Relaxed surfaces of CuZn2AlS4 (I-42m)

Miller indices refer to the conventional cell with roughly a = 5.4 Å, c = 10.7 Å. A slab's termination, or an adsorbate's site, needn't be the most stable one. Unless it was free, the lattice is the bulk crystal's, which may come from another functional.

A (101) slab with H2O added as an adsorbate (4 Al, 4 Cu, 2 H, 1 O, 16 S and 8 Zn atoms), relaxed in r2SCAN with the first 21 atoms held:
35
Lattice="5.343 0 0 0 11.8972 0 0 0 23.6877" pbc="T T F"
S 4.148 4.247 6.293
S 1.497 10.03 6.319
Cu 0.002 11.481 6.698
Zn 2.897 2.847 7.367
Zn 0.282 8.453 7.45
S 1.339 6.486 7.535
S 3.791 0.664 7.655
Al 5.257 4.828 8.083
Al 2.582 10.703 8.174
S 1.211 3.053 8.835
S 3.898 8.962 8.825
Zn 5.311 1.177 9.411
Zn 2.601 7.042 9.386
S 4.017 5.313 9.959
S 1.292 11.247 9.966
Cu 2.621 3.587 10.579
Cu 5.292 9.46 10.609
S 3.964 1.8 11.221
S 1.345 7.734 11.229
Zn 5.272 6.005 11.802
Zn 2.64 11.87 11.777
S 3.92 10.007 12.346
S 1.229 4.095 12.363
Al 5.262 2.347 13.014
Al 2.594 8.27 13.062
S 1.127 0.496 13.534
S 3.997 6.592 13.647
Zn 2.962 4.608 13.727
Zn 0.031 10.336 14.093
Cu 2.699 1.541 14.51
S 4.169 3.032 14.863
S 1.531 8.899 14.896
H 3.135 10.216 15.37
O 3.945 10.781 15.556
H 4.217 10.549 16.451

A (101) slab (4 Al, 4 Cu, 16 S and 8 Zn atoms), relaxed in r2SCAN with the first 21 atoms held:
32
Lattice="5.343 0 0 0 11.8972 0 0 0 23.6877" pbc="T T F"
S 4.148 4.247 6.293
S 1.497 10.03 6.319
Cu 0.002 11.481 6.698
Zn 2.897 2.847 7.367
Zn 0.282 8.453 7.45
S 1.339 6.486 7.535
S 3.791 0.664 7.655
Al 5.257 4.828 8.083
Al 2.582 10.703 8.174
S 1.211 3.053 8.835
S 3.898 8.962 8.825
Zn 5.311 1.177 9.411
Zn 2.601 7.042 9.386
S 4.017 5.313 9.959
S 1.292 11.247 9.966
Cu 2.621 3.587 10.579
Cu 5.292 9.46 10.609
S 3.964 1.8 11.221
S 1.345 7.734 11.229
Zn 5.272 6.005 11.802
Zn 2.64 11.87 11.777
S 1.226 4.084 12.365
S 3.887 9.995 12.351
Al 5.252 2.344 13.016
Al 2.588 8.218 13.102
S 1.117 0.483 13.532
Zn 2.952 4.594 13.744
S 4.011 6.561 13.653
Zn 0.231 10.198 13.818
Cu 2.673 1.556 14.497
S 4.165 3.012 14.871
S 1.48 8.799 14.892
